Relaxed structures: I41/amd In2S3(001) on Fm-3m AgCl(100)

1 cell of In2S3(001) on 4 of AgCl(100), with [100] along [011]; the film is strained by +1.8% and +1.8% in the plane and −2.3% along its normal. The learned potential PET-MAD placed the film on the substrate, for up to three pairs of terminations. DFT then relaxed up to 6 Å on each side of the interface, with the rest of the substrate held and the rest of the film rigid, and the same atoms of each slab alone.

The interface (32 Ag, 32 Cl, 24 In and 36 S atoms), relaxed in r2SCAN+rVV10:
124
Lattice="7.7811 0 0 0 7.7811 0 0 0 57.6" pbc="T T F"
Cl 0.009 0.025 7.064
Cl 3.9 0.025 7.064
Cl 0.009 3.916 7.064
Cl 3.9 3.916 7.064
Ag 1.954 1.965 7.274
Ag 5.845 1.965 7.274
Ag 1.954 5.856 7.274
Ag 5.845 5.856 7.274
Ag 0.022 0.02 9.844
Ag 3.913 0.02 9.844
Ag 0.022 3.911 9.844
Ag 3.913 3.911 9.844
Cl 1.968 1.969 9.973
Cl 5.858 1.969 9.973
Cl 1.968 5.86 9.973
Cl 5.858 5.86 9.973
Cl 0 0 12.692
Cl 3.891 0 12.692
Ag 1.945 1.945 12.692
Ag 5.836 1.945 12.692
Cl 0 3.891 12.692
Cl 3.891 3.891 12.692
Ag 1.945 5.836 12.692
Ag 5.836 5.836 12.692
Ag 0 0 15.443
Ag 3.891 0 15.443
Cl 1.945 1.945 15.443
Cl 5.836 1.945 15.443
Ag 0 3.891 15.443
Ag 3.891 3.891 15.443
Cl 1.945 5.836 15.443
Cl 5.836 5.836 15.443
Cl 0 0 18.194
Cl 3.891 0 18.194
Ag 1.945 1.945 18.194
Ag 5.836 1.945 18.194
Cl 0 3.891 18.194
Cl 3.891 3.891 18.194
Ag 1.945 5.836 18.194
Ag 5.836 5.836 18.194
Ag 0 0 20.945
Ag 3.891 0 20.945
Cl 1.945 1.945 20.945
Cl 5.836 1.945 20.945
Ag 0 3.891 20.945
Ag 3.891 3.891 20.945
Cl 1.945 5.836 20.945
Cl 5.836 5.836 20.945
Ag 1.973 5.805 23.643
Ag 5.897 5.806 23.643
Cl 0.043 0.017 23.695
Cl 3.933 0.021 23.729
Ag 1.976 1.917 23.709
Ag 5.892 1.916 23.709
Cl 0.042 3.816 23.695
Cl 3.934 3.814 23.729
Cl 1.976 5.795 26.295
Cl 5.934 5.796 26.295
Ag 3.957 3.949 26.445
Ag 3.956 7.641 26.444
Cl 1.929 1.905 26.508
Cl 5.99 1.904 26.509
Ag 0.065 3.97 26.578
Ag 0.067 7.62 26.574
S 3.964 0.165 28.983
S 3.964 3.637 28.983
S 0.074 0.117 29.209
In 1.968 1.901 29.204
In 5.96 1.9 29.204
S 0.073 3.684 29.211
In 3.965 5.791 30.246
S 1.946 5.79 31.741
S 5.987 5.791 31.739
S 1.912 1.9 31.805
S 6.021 1.899 31.803
In 0.076 3.873 31.764
In 0.077 7.706 31.762
In 3.967 1.9 33.209
S 0.073 3.948 34.286
S 0.077 7.636 34.284
In 1.858 5.794 34.391
In 6.074 5.789 34.387
S 3.969 4.037 34.488
S 3.962 7.543 34.487
S 2.213 5.789 36.976
S 5.724 5.793 36.975
In 3.973 0.114 37.075
In 3.964 3.683 37.073
S 2.127 1.899 37.18
S 5.81 1.899 37.179
In 0.078 5.791 38.26
S 0.081 0.033 39.702
S 3.973 0.03 39.699
In 2.024 1.897 39.701
In 5.912 1.901 39.701
S 0.071 3.766 39.698
S 3.962 3.766 39.698
In 3.969 5.789 41.142
S 1.92 1.898 42.222
S 6.017 1.896 42.223
In 0.083 0.113 42.326
In 0.071 3.681 42.322
S 1.833 5.791 42.422
S 6.106 5.786 42.425
S 0.077 4.034 44.909
S 0.075 7.545 44.912
In 2.183 5.786 45.01
In 5.752 5.794 45.011
S 3.966 3.947 45.114
S 3.968 7.631 45.115
In 0.077 1.9 46.194
S 2.159 1.897 47.494
S 5.776 1.897 47.491
In 3.968 3.923 47.653
S 2.067 5.788 47.675
S 5.866 5.79 47.676
In 3.966 7.652 47.655
In 0.076 5.791 49.257
In 2.012 1.899 50.005
In 5.913 1.899 50.001
S 3.964 0.154 50.168
S 3.963 3.643 50.167
S 0.071 0.19 50.526
S 0.074 3.61 50.521

The strained slab of I41/amd In2S3(001) alone (24 In and 36 S atoms), relaxed in r2SCAN+rVV10:
60
Lattice="7.7811 0 0 0 7.7811 0 0 0 35.84" pbc="T T F"
S 3.978 0.189 7.097
S 3.978 3.605 7.097
S 0.088 0.156 7.443
S 0.086 3.638 7.444
In 2.035 1.898 7.604
In 5.92 1.896 7.605
In 3.977 5.788 8.365
S 1.985 5.786 9.943
S 5.969 5.787 9.942
In 0.086 3.908 9.963
In 0.088 7.665 9.962
S 1.909 1.897 10.123
S 6.046 1.895 10.124
In 3.977 1.896 11.465
S 0.084 3.944 12.502
S 0.088 7.632 12.501
In 1.868 5.791 12.607
In 6.085 5.786 12.604
S 3.98 4.033 12.704
S 3.972 7.54 12.703
S 2.224 5.785 15.193
S 5.735 5.789 15.192
In 3.983 0.11 15.292
In 3.975 3.679 15.29
S 2.138 1.896 15.396
S 5.82 1.896 15.396
In 0.088 5.788 16.476
S 0.091 0.03 17.919
S 3.984 0.027 17.916
In 2.034 1.893 17.918
In 5.922 1.898 17.918
S 0.082 3.763 17.914
S 3.972 3.763 17.915
In 3.98 5.785 19.359
S 1.931 1.894 20.439
S 6.027 1.893 20.44
In 0.094 0.11 20.543
In 0.082 3.677 20.539
S 1.843 5.788 20.639
S 6.116 5.782 20.642
S 0.088 4.03 23.126
S 0.085 7.542 23.129
In 2.193 5.782 23.227
In 5.762 5.79 23.228
S 3.976 3.944 23.331
S 3.979 7.628 23.332
In 0.088 1.897 24.41
S 2.169 1.894 25.711
S 5.787 1.893 25.707
In 3.978 3.919 25.87
S 2.077 5.784 25.891
S 5.877 5.786 25.893
In 3.976 7.648 25.872
In 0.086 5.788 27.474
In 2.023 1.895 28.222
In 5.924 1.896 28.218
S 3.974 0.151 28.385
S 3.973 3.639 28.384
S 0.082 0.187 28.742
S 0.085 3.606 28.738
